Relaxed structures from a DFT study of one Cl2 molecule in fluorosilicate glass (SiOF) with 7% F (modelled as Si36F8O68)

They can include metastable forms, forms that only their symmetry keeps from distorting, and reference structures, such as a clean host or a free molecule. Many lattices were held, and may come from another functional. Learned potentials proposed many of the starting structures, and made any amorphous part.

A cell of the film with one added Cl2 (2 Cl, 8 F, 68 O and 36 Si atoms), relaxed in r2SCAN+rVV10:
114
Lattice="12.0532 0.0236 -0.2607 0.0233 12.0602 -0.1696 -0.2632 -0.1715 11.6149" pbc="T T T"
Si 3.818 11.253 -0.21
O 11.1 2.481 0.009
O 3.392 7.175 0.029
O 5.307 11.212 0.422
O 9.025 0.945 0.488
O 11.327 8.596 0.612
O 3.487 2.4 0.676
O 7.215 7.222 0.748
O 2.758 12.017 0.747
Si 4.501 3.631 0.99
Si 10.03 2.026 1.151
O 3.602 4.915 1.295
Si 3.385 6.495 1.481
O 9.113 3.265 1.63
Si 2.786 1.358 1.703
F 7.256 10.347 1.902
Si 5.927 11.201 1.891
O 1.952 6.869 2.111
Si 10.764 8.55 2.117
O 1.329 1.817 2.173
Si 7.968 7.117 2.174
O 9.212 8.141 2.183
O 5.372 3.192 2.292
O 10.835 1.437 2.409
O 6.264 0.652 2.491
O 8.451 5.605 2.461
O 4.557 6.998 2.473
O 10.989 10.023 2.747
O 4.82 10.535 2.849
O 11.597 7.399 2.883
O 3.743 1.262 3.025
Si 8.967 4.172 2.958
Si 5.275 1.794 3.103
Si 0.26 1.465 3.33
Si 0.995 6.719 3.39
O 6.95 7.486 3.373
O 10.428 4.305 3.632
O 0.855 5.131 3.65
Si 5.42 7.243 3.816
O 0.568 -0.022 3.894
O 7.925 3.455 3.983
Si 11.61 10.903 3.952
Si 11.909 4.221 4.255
O 2.668 9.881 4.325
Si 4.272 10.02 4.264
O 0.318 2.639 4.46
O 4.875 8.563 4.545
O 5.767 2.035 4.603
O 1.619 7.5 4.667
O 10.453 11.761 4.673
O 5.297 6.037 4.902
Si 7.267 2.43 5.039
O 8.2 1.121 5.15
O 0.272 9.838 5.22
Si 1.661 9.011 5.269
O 4.754 11.04 5.412
Si 9.137 -0.043 5.728
O 8.383 10.609 5.676
Cl 8.991 5.423 5.919
O -0.066 4.807 6.011
F 11.607 7.371 6.276
F 6.817 8.694 6.368
F 6.963 3.055 6.46
Si 4.917 5.939 6.476
Cl 9.576 3.666 6.639
O 3.774 4.782 6.706
O 2.136 8.898 6.805
Si 7.532 10.004 6.897
O 4.239 7.304 6.977
Si 4.881 11.113 7.018
Si 0.035 5.96 7.13
F 9.598 0.413 7.179
O 6.227 5.654 7.365
O 6.47 11.138 7.362
O 1.589 6.097 7.565
O 4.067 0.362 7.673
Si 3.422 8.479 7.693
Si 2.636 4.893 7.848
O 4.34 9.801 7.776
O 1.726 3.568 8.005
O 8.455 9.536 8.112
O 11.176 5.687 8.155
O 8.532 5.711 8.667
Si 6.951 5.411 8.784
O 11.691 2.393 9.043
Si 3.623 0.939 9.114
O 2.052 1.318 9.189
O 6.682 3.884 9.244
F 3.402 5.165 9.214
O 3.088 8.014 9.195
Si 1.217 2.681 9.258
Si 10.016 5.638 9.278
O 4.523 2.257 9.362
O 9.211 1.731 9.685
Si 8.569 9.835 9.696
O 6.406 6.454 9.879
O 8.106 11.359 9.934
O 3.826 11.818 10.007
Si 10.473 2.672 10.083
Si 5.829 2.841 10.122
O 10.132 4.247 10.075
O 10.114 9.578 10.092
O 10.219 6.894 10.274
F 0.312 8.29 10.252
O 6.742 1.564 10.534
O 7.679 8.771 10.511
Si 8.182 0.831 10.583
F 1.519 3.523 10.572
Si 10.927 8.297 10.645
Si 3.561 8.235 10.717
Si 6.573 7.671 10.92
O 5.157 8.426 10.893
O 2.916 9.622 11.231
O 5.281 3.665 11.402

A cell of the film (8 F, 68 O and 36 Si atoms), relaxed in r2SCAN+rVV10:
112
Lattice="12.0532 0.0236 -0.2607 0.0233 12.0602 -0.1696 -0.2632 -0.1715 11.6149" pbc="T T T"
O 5.765 3.814 -0.136
Si 4.11 11.359 -0.068
O 10.988 2.649 0.022
O 2.954 7.457 0.13
O 8.982 0.99 0.422
O 7.326 7.126 0.544
O 11.302 8.153 0.539
O 5.582 11.107 0.581
O 3.57 2.632 0.853
O 3.129 0.09 1.141
Si 9.963 2.052 1.138
Si 4.682 3.807 1.05
O 3.95 5.22 1.105
Si 3.253 6.617 1.468
O 8.987 3.174 1.758
Si 2.941 1.521 1.86
Si 7.932 7.085 2.044
Si 10.782 8.328 2.055
Si 6.02 11.401 2.099
O 1.391 1.775 2.182
O 1.822 6.408 2.164
O 9.188 8.097 2.159
O 10.849 1.384 2.294
O 5.463 3.472 2.445
O 8.429 5.599 2.403
F 7.375 10.651 2.405
O 6.214 0.92 2.534
O 4.25 7.384 2.487
O 11.159 9.83 2.529
O 11.553 7.207 2.93
Si 8.983 4.221 2.98
O 4.817 10.839 3.006
O 6.794 7.466 3.117
Si 0.249 1.386 3.256
O 3.787 1.618 3.261
Si 5.345 2.083 3.281
O 10.494 4.372 3.51
Si 0.967 6.584 3.51
O 0.538 11.947 3.629
Si 5.302 7.415 3.714
Si 11.588 10.759 3.779
O 8.091 3.678 4.214
O 0.882 5.108 4.166
O 0.232 2.512 4.432
Si 11.811 4.07 4.374
Si 4.329 10.189 4.385
O 10.288 11.473 4.387
O 1.715 7.586 4.532
O 2.734 9.987 4.469
O 5.037 8.759 4.554
O 5.945 2.28 4.766
O 5.093 6.185 4.759
O 8.337 1.142 4.979
Si 7.503 2.512 5.144
O 0.245 9.78 5.131
Si 1.67 9.035 5.249
Si 9.166 11.943 5.405
O 4.8 11.165 5.571
O 8.21 10.681 5.699
O 11.546 4.38 5.946
F 11.403 6.987 5.934
Si 4.795 5.985 6.337
O 3.71 4.773 6.548
F 6.818 8.668 6.514
F 7.579 2.953 6.658
Si 11.901 5.732 6.766
O 2.016 8.843 6.812
F 9.806 0.336 6.942
O 4.141 7.302 7.003
Si 7.517 10.009 6.981
O 6.153 5.609 7.114
Si 4.859 11.131 7.179
O 1.433 5.9 7.266
O 6.43 11.053 7.582
Si 2.575 4.837 7.694
Si 3.304 8.476 7.718
O 4.199 9.813 7.818
O 4.083 0.392 7.858
O 1.807 3.452 8.004
O 8.568 9.58 8.116
O 8.528 5.579 8.179
O 11.169 5.699 8.176
Si 6.949 5.42 8.498
F 3.302 5.301 9.031
O 11.76 2.484 9.14
O 6.651 3.972 9.142
Si 9.855 5.6 9.09
O 2.922 8.061 9.224
Si 3.7 1.047 9.279
O 2.111 1.333 9.44
O 4.502 2.443 9.392
Si 1.291 2.714 9.351
O 9.3 1.662 9.607
O 6.559 6.546 9.579
Si 8.504 9.853 9.715
O 9.926 4.238 9.937
O 8.093 11.386 9.896
Si 10.445 2.717 10.054
Si 5.886 2.928 10.084
O 9.85 6.881 10.079
F 0.061 8.131 10.079
O 9.966 9.521 10.315
O 4.126 0.002 10.41
O 6.792 1.619 10.356
O 7.417 8.907 10.42
Si 8.202 0.854 10.497
F 1.618 3.668 10.579
Si 10.739 8.133 10.595
Si 3.428 8.298 10.739
Si 6.532 7.612 10.779
O 5.011 8.088 10.928
O 3.098 9.822 11.171

A cell of the film with one added Cl2 (2 Cl, 8 F, 68 O and 36 Si atoms), relaxed in r2SCAN+rVV10:
114
Lattice="11.7977 -0.0413 0.3888 -0.0411 11.6705 -0.2597 0.3926 -0.262 12.277" pbc="T T T"
Si 7.227 6.936 0.233
O 0.218 0.333 0.288
Si 2.626 4.107 0.318
O 4.02 4.972 0.338
Si 5.685 9.448 0.383
O 2.982 2.555 0.659
O 9.581 4.202 0.868
O 6.199 8.001 0.85
O 4.202 9.626 0.959
O 6.653 10.59 0.976
Si 6.489 0.514 1.122
Si 2.69 9.122 1.058
O 4.906 0.812 1.233
O 9.579 0.911 1.214
O 1.57 4.652 1.404
O 8.107 6.342 1.432
O 1.804 10.43 1.379
Si 0.362 11.12 1.361
Si 3.933 1.944 1.81
Si 8.606 4.91 1.948
O 10.997 9.953 1.887
F 10.621 7.414 1.979
O 7.267 4.012 2.13
O 2.518 8.015 2.214
O 7.298 1.196 2.353
O 4.837 3.134 2.42
Si 8.889 1.133 2.639
F 0.264 0.418 2.869
Si 10.753 8.706 2.885
O 3.024 1.385 3.033
Si 1.247 4.621 2.997
Si 5.985 4.006 3.098
F 5.474 5.493 3.27
O 9.442 2.411 3.406
O 9.348 5.007 3.385
O 0.248 8.57 3.447
O 1.184 6.132 3.533
Si 1.608 7.681 3.497
F 9.196 -0.095 3.586
O 11.655 3.821 3.678
O 2.405 3.828 3.804
O 9.442 8.861 3.79
Si 10.096 3.73 4.062
Si 2.703 2.321 4.325
O 6.32 3.41 4.565
O 2.427 8.057 4.829
O 1.428 1.794 5.125
O 7.606 10.248 5.082
O 6.243 0.855 5.169
Si 8.82 9.205 5.234
O 3.998 2.322 5.292
Si 5.593 2.304 5.487
O 9.861 3.661 5.65
F 8.238 7.866 5.841
F 5.157 10.378 5.837
Si 6.51 11.191 5.769
O 0.229 11.372 5.835
O 9.924 9.759 6.268
Si 0.724 1.213 6.441
Si 2.035 8.292 6.371
O 0.494 8.777 6.445
Cl 5.414 5.904 6.902
Si 11.362 10.047 6.944
F 5.837 2.62 7.016
O 2.998 9.414 6.998
Si 9.915 2.963 7.105
O 11.272 2.101 7.244
O 2.21 6.898 7.171
O 8.663 1.966 7.354
Cl 7.23 5.256 7.366
O 6.989 -0.062 7.514
O 1.765 1.239 7.66
O 9.855 4.144 8.205
Si 3.723 9.923 8.341
Si 7.93 0.927 8.365
Si 1.71 6.047 8.446
O 2.585 4.693 8.532
O 5.232 9.344 8.515
O 11.214 10.405 8.514
O 3.791 -0.142 8.634
O 11.951 5.663 8.659
Si 2.746 1.05 8.905
O 9.027 0.035 9.135
O 3.572 2.383 9.222
Si 10.5 5.234 9.208
O 9.559 6.55 9.223
O 7.129 7.67 9.332
O 7.051 1.679 9.493
Si 9.972 10.617 9.524
O 2.853 9.374 9.61
Si 3.366 3.907 9.701
Si 5.77 8.436 9.745
O 9.255 9.183 9.693
O 1.945 6.887 9.811
Si 8.658 7.705 9.904
O 4.813 4.571 10.037
F 1.849 0.68 10.159
O 4.532 7.464 10.207
Si 2.981 7.964 10.407
O 10.68 4.553 10.673
O 10.506 11.2 10.922
Si 7.344 2.079 11.028
O 6.099 9.36 11.044
O 8.751 2.862 11.064
O 2.465 3.926 11.072
Si 5.566 4.515 11.48
O 8.628 7.408 11.492
O 6.178 3.02 11.617
Si 10.167 3.366 11.643
O 11.188 2.097 11.685
O 6.77 5.562 11.68
O 7.421 0.765 11.965
O 2.611 8.173 11.952
Si 11.046 0.589 12.283

A cell of the film with one added Cl2 (2 Cl, 8 F, 68 O and 36 Si atoms), relaxed in r2SCAN+rVV10:
114
Lattice="11.7977 -0.0413 0.3888 -0.0411 11.6705 -0.2597 0.3926 -0.262 12.277" pbc="T T T"
Si 7.229 6.929 0.224
O 0.201 0.318 0.275
Si 2.591 4.09 0.347
O 3.976 4.969 0.362
Si 5.695 9.428 0.392
O 2.96 2.543 0.697
O 9.682 4.188 0.855
O 6.235 8 0.89
O 4.212 9.601 0.973
O 6.659 10.589 0.956
Si 6.487 0.511 1.114
Si 2.69 9.123 1.067
O 4.902 0.8 1.217
O 9.556 0.855 1.215
O 1.527 4.625 1.431
O 8.159 6.317 1.374
O 1.813 10.443 1.374
Si 0.371 11.136 1.364
Si 3.954 1.942 1.816
Si 8.665 4.892 1.897
O 10.999 9.984 1.922
O 7.328 3.976 2.021
F 10.594 7.45 1.964
O 2.497 8.027 2.23
O 7.286 1.185 2.358
O 4.882 3.138 2.377
Si 8.879 1.116 2.64
F 0.302 0.462 2.854
Si 10.732 8.723 2.894
Si 6.066 3.988 3.015
Si 1.246 4.612 3.033
O 3.105 1.392 3.083
F 5.582 5.484 3.191
O 9.469 2.401 3.364
O 9.36 4.992 3.357
O 1.188 6.129 3.55
Si 1.586 7.686 3.511
O 0.216 8.557 3.461
F 9.166 -0.091 3.621
O 2.435 3.835 3.81
O 11.663 3.814 3.769
O 9.416 8.879 3.795
Si 10.083 3.716 4.065
Si 2.794 2.352 4.36
O 6.447 3.397 4.47
O 2.387 8.087 4.843
O 7.568 10.197 5.144
O 6.316 0.884 5.204
O 1.56 1.797 5.195
O 4.111 2.413 5.299
Si 8.847 9.226 5.26
Si 5.71 2.363 5.462
O 9.763 3.635 5.637
F 5.109 10.445 5.804
Si 6.501 11.198 5.797
O 0.352 11.355 5.844
Cl 5.335 7.374 5.866
F 8.406 7.866 5.937
O 9.956 9.881 6.225
Si 2.01 8.299 6.392
Si 0.77 1.215 6.455
O 0.459 8.767 6.479
Cl 5.686 5.68 6.829
Si 11.389 10.08 6.943
F 6.012 2.779 6.961
O 2.959 9.438 7.016
O 11.262 2.064 7.13
Si 9.896 2.915 7.078
O 2.188 6.909 7.192
O 8.673 1.894 7.364
O 6.939 -0.072 7.557
O 1.695 1.291 7.763
O 9.882 4.063 8.202
Si 7.911 0.903 8.396
Si 3.686 9.94 8.359
Si 1.672 6.059 8.457
O 5.2 9.375 8.538
O 11.2 10.465 8.502
O 3.757 -0.124 8.642
O 2.538 4.699 8.562
O 11.913 5.685 8.646
Si 2.733 1.074 8.955
O 8.964 -0.011 9.196
O 3.58 2.404 9.235
Si 10.479 5.188 9.184
O 9.477 6.458 9.194
O 7.089 7.649 9.28
O 7.051 1.709 9.501
Si 9.95 10.571 9.519
O 9.274 9.109 9.606
O 2.818 9.386 9.627
Si 3.33 3.919 9.725
Si 5.745 8.425 9.733
O 1.901 6.898 9.827
Si 8.621 7.657 9.849
O 4.769 4.603 10.06
F 1.892 0.707 10.247
O 4.495 7.461 10.179
Si 2.951 7.969 10.41
O 10.704 4.513 10.647
O 10.474 11.101 10.945
Si 7.322 2.107 11.041
O 8.707 2.925 11.105
O 2.432 3.903 11.099
O 6.103 9.309 11.051
O 8.587 7.403 11.444
Si 5.523 4.524 11.502
O 11.125 2.02 11.629
O 6.128 3.024 11.616
Si 10.175 3.342 11.624
O 6.725 5.571 11.701
O 7.419 0.787 11.967
O 2.611 8.17 11.963
Si 11.01 0.528 12.272

A cell of the film with one added Cl2 (2 Cl, 8 F, 68 O and 36 Si atoms), relaxed in r2SCAN+rVV10:
114
Lattice="11.7977 -0.0413 0.3888 -0.0411 11.6705 -0.2597 0.3926 -0.262 12.277" pbc="T T T"
Si 7.21 6.897 0.239
O 0.184 0.313 0.291
Si 2.553 4.004 0.341
O 3.918 4.913 0.372
Si 5.686 9.396 0.395
O 2.945 2.47 0.725
O 9.781 4.202 0.879
O 6.241 7.982 0.917
O 6.668 10.553 0.937
O 4.211 9.562 0.999
Si 6.482 0.474 1.123
Si 2.674 9.118 1.053
O 4.888 0.724 1.219
O 9.543 0.9 1.214
O 1.459 4.525 1.402
O 8.151 6.272 1.371
O 1.816 10.449 1.371
Si 0.373 11.14 1.382
Si 3.96 1.878 1.83
Si 8.706 4.864 1.888
O 7.399 3.894 1.964
F 10.506 7.483 1.973
O 11 9.994 1.963
O 2.428 8.007 2.192
O 4.934 3.058 2.338
O 7.27 1.126 2.385
Si 8.867 1.107 2.648
F 0.33 0.476 2.866
Si 6.093 3.983 2.9
F 5.576 5.476 2.853
Si 10.687 8.735 2.925
Si 1.211 4.553 3.01
O 3.155 1.366 3.14
F 9.173 11.561 3.335
O 9.423 2.388 3.406
O 9.362 4.981 3.365
O 1.139 6.082 3.482
Si 1.538 7.637 3.481
O 0.169 8.511 3.481
O 2.428 3.811 3.778
O 11.643 3.754 3.804
O 9.372 8.911 3.828
Si 10.059 3.7 4.089
Cl 5.598 7.976 4.288
Si 2.84 2.364 4.387
O 6.436 3.585 4.425
O 2.353 7.993 4.817
O 7.611 10.386 5.173
O 6.43 1.097 5.26
O 1.647 1.799 5.272
O 4.163 2.517 5.307
Si 8.817 9.324 5.285
Si 5.762 2.556 5.468
O 9.724 3.65 5.66
F 5.095 10.683 5.735
Cl 5.315 6.758 5.82
Si 6.515 11.37 5.806
O 0.382 11.367 5.878
F 8.279 8.017 5.996
O 9.988 9.901 6.226
Si 2.025 8.26 6.366
Si 0.791 1.227 6.492
O 0.497 8.785 6.497
F 6.065 3.071 6.932
O 3.052 9.367 6.924
Si 11.411 10.088 6.961
O 11.279 2.09 7.093
Si 9.898 2.914 7.088
O 2.187 6.886 7.198
O 8.701 1.87 7.388
O 6.878 0.012 7.606
O 1.634 1.295 7.856
O 9.876 4.043 8.228
Si 3.71 9.903 8.29
Si 7.915 0.919 8.437
Si 1.67 6.03 8.458
O 5.225 9.356 8.514
O 11.189 10.454 8.521
O 3.742 -0.16 8.568
O 2.537 4.669 8.563
O 11.913 5.66 8.635
Si 2.752 1.04 8.968
O 8.934 -0.049 9.215
O 3.617 2.37 9.205
Si 10.484 5.175 9.192
O 9.485 6.445 9.201
O 7.088 7.618 9.278
O 7.101 1.764 9.544
O 2.807 9.346 9.535
Si 9.938 10.551 9.538
O 9.272 9.086 9.636
Si 3.328 3.872 9.718
Si 5.743 8.399 9.718
O 1.891 6.866 9.833
Si 8.616 7.631 9.86
O 4.747 4.584 10.076
O 4.483 7.44 10.14
F 1.999 0.659 10.308
Si 2.942 7.96 10.372
O 10.723 4.509 10.655
O 10.459 11.092 10.962
Si 7.335 2.129 11.095
O 2.418 3.802 11.083
O 6.079 9.267 11.053
O 8.709 2.96 11.204
Si 5.482 4.503 11.525
O 8.566 7.36 11.451
O 11.136 2.008 11.611
O 6.111 3.015 11.649
Si 10.209 3.346 11.648
O 6.67 5.563 11.73
O 2.616 8.213 11.92
O 7.418 0.788 11.993
Si 11.001 0.528 12.278

A cell of the film with one added Cl2 (2 Cl, 8 F, 68 O and 36 Si atoms), relaxed in r2SCAN+rVV10:
114
Lattice="11.7977 -0.0413 0.3888 -0.0411 11.6705 -0.2597 0.3926 -0.262 12.277" pbc="T T T"
O 0.245 0.25 0.259
Si 2.55 3.885 0.348
Si 7.098 6.907 0.275
O 3.929 4.776 0.393
Si 5.664 9.45 0.441
O 2.937 2.348 0.71
O 9.61 4.191 0.838
O 6.089 7.976 0.923
O 6.773 10.54 0.879
Si 6.61 0.468 1.039
O 5.021 0.747 1.055
Si 2.744 9.27 1.198
O 4.267 9.757 1.168
O 9.648 0.831 1.278
O 1.432 4.425 1.375
O 8.056 6.313 1.409
Si 0.385 11.181 1.425
O 1.843 10.548 1.596
Si 4.011 1.765 1.763
F 10.522 7.489 1.845
Si 8.604 4.891 1.892
O 7.291 3.949 2.055
O 11.083 9.978 2.055
O 7.344 1.145 2.321
O 2.57 8.063 2.251
O 4.888 2.986 2.353
Si 8.925 1.12 2.675
F 0.22 0.621 2.802
Si 10.78 8.638 2.902
O 3.257 1.071 3.021
Si 5.986 3.939 2.991
Si 1.287 4.444 2.995
F 5.427 5.418 3.078
O 9.344 5.035 3.322
O 9.463 2.439 3.384
O 0.238 8.247 3.422
O 1.546 5.952 3.489
Si 1.703 7.552 3.511
O 2.394 3.431 3.591
F 9.209 -0.059 3.689
O 9.485 8.816 3.829
O 11.637 3.884 3.865
Si 10.046 3.778 4.073
Si 2.802 2.014 4.265
O 6.317 3.441 4.493
O 2.428 7.999 4.887
O 7.549 10.15 5.035
O 6.425 0.899 5.146
O 1.589 1.383 5.089
Si 8.745 9.09 5.226
O 4.08 2.163 5.252
Si 5.672 2.304 5.437
O 9.639 3.764 5.628
F 8.113 7.727 5.718
Si 6.575 11.209 5.738
F 5.149 10.535 5.839
Cl 3.718 5.131 5.978
Cl 1.901 4.388 6.242
O 0.482 8.971 6.25
O 11.557 11.461 6.263
Si 0.638 1.188 6.365
Si 2.002 8.459 6.374
O 9.753 9.589 6.381
O 11.416 2.388 6.931
F 5.945 2.714 6.94
Si 9.941 3.051 7.044
O 2.959 9.623 6.953
Si 11.188 10.052 6.957
O 8.83 1.927 7.385
O 2.081 7.229 7.408
O 7.117 -0.078 7.472
O 1.517 1.087 7.705
O 9.925 4.17 8.191
Si 3.68 10.123 8.312
Si 8.025 0.911 8.357
O 5.165 9.488 8.535
O 3.791 0.067 8.564
O 11.152 10.231 8.563
Si 1.519 6.4 8.665
Si 2.66 1.19 8.82
O 11.799 5.942 8.758
O 3.325 2.65 8.87
O 2.461 5.129 8.909
O 9.076 0.02 9.183
Si 10.417 5.281 9.243
O 9.315 6.466 9.275
O 6.938 7.667 9.329
O 7.102 1.672 9.446
O 2.79 9.65 9.601
Si 9.925 10.524 9.575
Si 3.24 4.015 9.733
Si 5.605 8.487 9.74
O 9.101 9.145 9.711
Si 8.465 7.678 9.915
O 1.608 7.317 9.998
O 4.734 4.54 10.096
O 4.289 7.573 10.095
F 1.958 0.896 10.21
Si 2.833 8.262 10.447
O 10.716 4.532 10.659
Si 7.377 2.076 10.985
O 8.728 2.95 11.021
O 10.487 11.08 10.975
O 2.408 3.712 11.104
O 5.925 9.316 11.103
Si 5.482 4.416 11.531
O 8.432 7.417 11.504
O 6.155 2.941 11.581
Si 10.173 3.345 11.616
O 11.119 2.013 11.659
O 6.629 5.514 11.771
O 7.58 0.765 11.912
O 2.671 8.499 12.019
Si 11.047 0.509 12.292

A cell of the film with one added Cl2 (2 Cl, 8 F, 68 O and 36 Si atoms), relaxed in r2SCAN+rVV10:
114
Lattice="11.7977 -0.0413 0.3888 -0.0411 11.6705 -0.2597 0.3926 -0.262 12.277" pbc="T T T"
O 0.242 0.298 0.223
Si 7.245 6.905 0.232
Si 2.594 3.973 0.26
O 3.938 4.917 0.319
Si 5.793 9.462 0.381
O 3.002 2.444 0.644
O 9.624 4.128 0.904
O 6.261 8.005 0.866
O 4.314 9.701 0.94
O 6.777 10.585 0.982
Si 2.799 9.252 1.146
Si 6.554 0.501 1.152
O 9.587 0.741 1.222
O 4.967 0.76 1.265
O 1.463 4.481 1.278
Si 0.437 11.18 1.347
O 8.163 6.302 1.4
O 1.919 10.581 1.409
Si 3.971 1.887 1.805
Si 8.62 4.862 1.938
O 11.125 9.972 1.926
O 7.261 3.981 2.031
F 10.677 7.441 1.991
O 7.346 1.172 2.397
O 4.848 3.115 2.377
O 2.683 8.246 2.393
Si 8.941 1.072 2.645
F 0.287 0.545 2.795
Si 1.246 4.604 2.88
Si 10.833 8.723 2.904
Si 5.997 4.004 3.019
O 3.101 1.343 3.062
F 5.489 5.496 3.162
O 1.33 6.161 3.241
O 9.533 2.383 3.299
O 9.274 4.945 3.419
Si 1.685 7.695 3.528
O 0.304 8.556 3.491
F 9.255 -0.098 3.66
O 2.421 3.81 3.67
O 11.634 3.894 3.667
O 9.493 8.9 3.771
Si 10.09 3.684 4.059
Si 2.753 2.349 4.29
O 6.365 3.451 4.493
O 2.376 7.882 4.971
O 1.475 1.851 5.105
O 7.618 10.277 5.08
O 6.253 0.912 5.183
Si 8.857 9.26 5.204
O 4.037 2.431 5.277
Si 5.639 2.385 5.46
O 9.815 3.448 5.63
O 0.366 11.318 5.741
F 8.328 7.899 5.826
F 5.158 10.401 5.765
Si 6.505 11.222 5.751
Cl 0.681 4.969 5.908
Cl 10.979 6.187 6.003
O 9.965 9.829 6.222
Si 0.808 1.163 6.389
Si 2.033 8.309 6.485
O 0.499 8.809 6.542
Si 11.397 10.095 6.918
F 5.942 2.794 6.956
O 3.006 9.486 7.004
Si 9.975 2.85 7.126
O 11.304 1.944 7.228
O 6.939 -0.049 7.511
O 8.716 1.899 7.481
O 2.24 7.056 7.472
O 1.874 1.175 7.584
O 10.075 4.051 8.194
Si 7.895 0.87 8.425
Si 3.712 9.893 8.395
O 2.543 4.703 8.546
O 5.218 9.304 8.548
O 11.179 10.556 8.451
Si 1.722 6.096 8.653
O 3.818 -0.175 8.758
Si 2.802 1.062 8.876
O 11.938 5.845 8.957
O 3.662 2.399 9.082
O 8.875 -0.114 9.236
O 9.423 6.363 9.196
Si 10.513 5.173 9.265
O 7.125 7.641 9.295
O 7.011 1.656 9.524
Si 9.953 10.536 9.504
O 9.381 9.026 9.585
O 2.838 9.29 9.639
Si 3.384 3.88 9.651
Si 5.814 8.443 9.782
Si 8.656 7.612 9.858
O 4.796 4.602 10.027
F 1.855 0.829 10.124
O 2.067 6.772 10.081
O 4.603 7.506 10.363
Si 3.039 7.958 10.554
O 10.677 4.483 10.72
O 10.49 11.06 10.924
Si 7.303 2.085 11.05
O 2.476 3.753 11.004
O 6.241 9.383 11.04
O 8.68 2.916 11.091
Si 5.518 4.508 11.488
O 8.621 7.363 11.455
O 6.104 3.001 11.609
O 11.084 1.984 11.654
Si 10.134 3.303 11.668
O 6.724 5.543 11.733
O 7.451 0.79 12
O 2.664 8.252 12.086
Si 11.02 0.479 12.26

A cell of the film with one added Cl2 (2 Cl, 8 F, 68 O and 36 Si atoms), relaxed in r2SCAN+rVV10:
114
Lattice="11.9523 0.2526 0.0195 0.2552 12.1574 0.1109 0.0205 0.1107 12.0461" pbc="T T T"
O 4.25 2.73 0.037
Si 3.602 1.26 0.157
O 8.88 10.155 0.164
F 4.396 6.917 0.394
O 1.059 8.77 0.647
Si 7.448 10.058 0.919
O 9.396 1.026 1.001
O 7.958 6.275 0.952
O 10.539 8.287 1.121
O 3.856 10.457 1.06
Cl 11.188 4.817 1.181
O 3.459 0.802 1.713
O 7.425 8.682 1.752
Si 11.91 8.81 1.829
Cl 1.034 4.26 1.945
O 7.235 11.26 1.978
Si 7.618 7.167 2.257
Si 3.417 11.431 2.292
O 11.531 10.241 2.493
Si 9.796 1.065 2.559
O 11.357 0.695 2.737
O 1.872 11.225 2.681
O 6.219 6.7 2.931
O 0.588 7.578 2.919
O 9.509 2.518 3.19
F 3.567 4.332 3.184
Si 0.36 11.2 3.21
O 8.785 7.064 3.368
Si 7.705 11.496 3.504
O 9.18 12.135 3.503
O 4.269 11.066 3.606
O 4.43 8.468 3.969
F 6.431 0.349 4.05
Si 5.464 7.246 4.254
O 7.713 10.122 4.347
O 11.075 6.246 4.408
Si 0.223 7.164 4.436
O 9.01 4.703 4.5
Si 9.101 3.112 4.627
Si 9.47 6.231 4.566
Si 4.04 4.53 4.68
Si 4.248 9.904 4.717
O 0.238 10.973 4.806
O 4.661 6.003 4.881
O 5.118 3.384 4.997
O 7.633 2.597 5.061
O 1.507 6.63 5.248
O 11.546 8.688 5.222
O 6.589 7.866 5.261
Si 6.914 9.428 5.582
O 2.887 9.909 5.571
O 2.775 4.386 5.668
O 5.479 10.163 5.738
O 10.149 2.643 5.758
Si 6.432 3.237 5.905
Si 11.687 10.14 5.911
O 9.112 6.888 5.997
F 6.862 4.695 6.387
Si 1.879 5.526 6.368
O 10.241 10.542 6.509
O 0.051 0.998 6.915
O 7.766 9.616 6.918
O 0.581 4.868 7.04
O 0.811 9.816 7.107
Si 2.39 10.191 7.081
Si 10.629 2.077 7.184
O 6.141 2.368 7.217
O 2.54 11.765 7.442
F 2.715 6.258 7.495
Si 9.254 6.965 7.595
Si 9.216 9.882 7.577
F 2.257 2.155 7.709
Si 1.38 0.842 7.82
O 9.507 1.142 7.868
O 9.773 8.433 8.043
O 10.262 5.854 8.149
O 3.257 9.306 8.112
O 10.95 3.317 8.181
Si 11.487 4.83 8.249
F 7.826 6.733 8.233
Si 6.555 2.293 8.766
O 9.029 10.891 8.814
Si 8.715 0.313 9.021
O 7.167 0.818 9.061
O 7.735 3.369 9.145
O 0.895 0.668 9.335
F 0.249 4.773 9.622
O 5.263 2.684 9.665
Si 3.293 8.959 9.69
O 4.05 7.554 9.943
O 1.743 8.939 10.17
O 9.392 0.527 10.465
O 4.067 10.133 10.489
Si 8.11 3.874 10.65
O 8.561 5.414 10.641
O 4.681 5.092 10.719
Si 0.866 0.592 10.94
O 6.487 7.051 10.907
O 11.154 9.611 10.925
Si 5.22 3.594 11.019
Si 4.917 6.671 10.975
O 9.011 7.929 11.07
O 9.33 3.032 11.251
Si 0.779 9.602 11.273
O 4.57 0.279 11.444
Si 7.994 6.714 11.4
O 1.075 11.182 11.449
O 2.157 1.334 11.534
O 11.525 1.607 11.534
Si 9.917 1.569 11.576
O 6.759 3.696 11.555
Si 9.909 9.052 11.812
Si 4.764 10.824 11.759
O 6.257 10.223 11.904
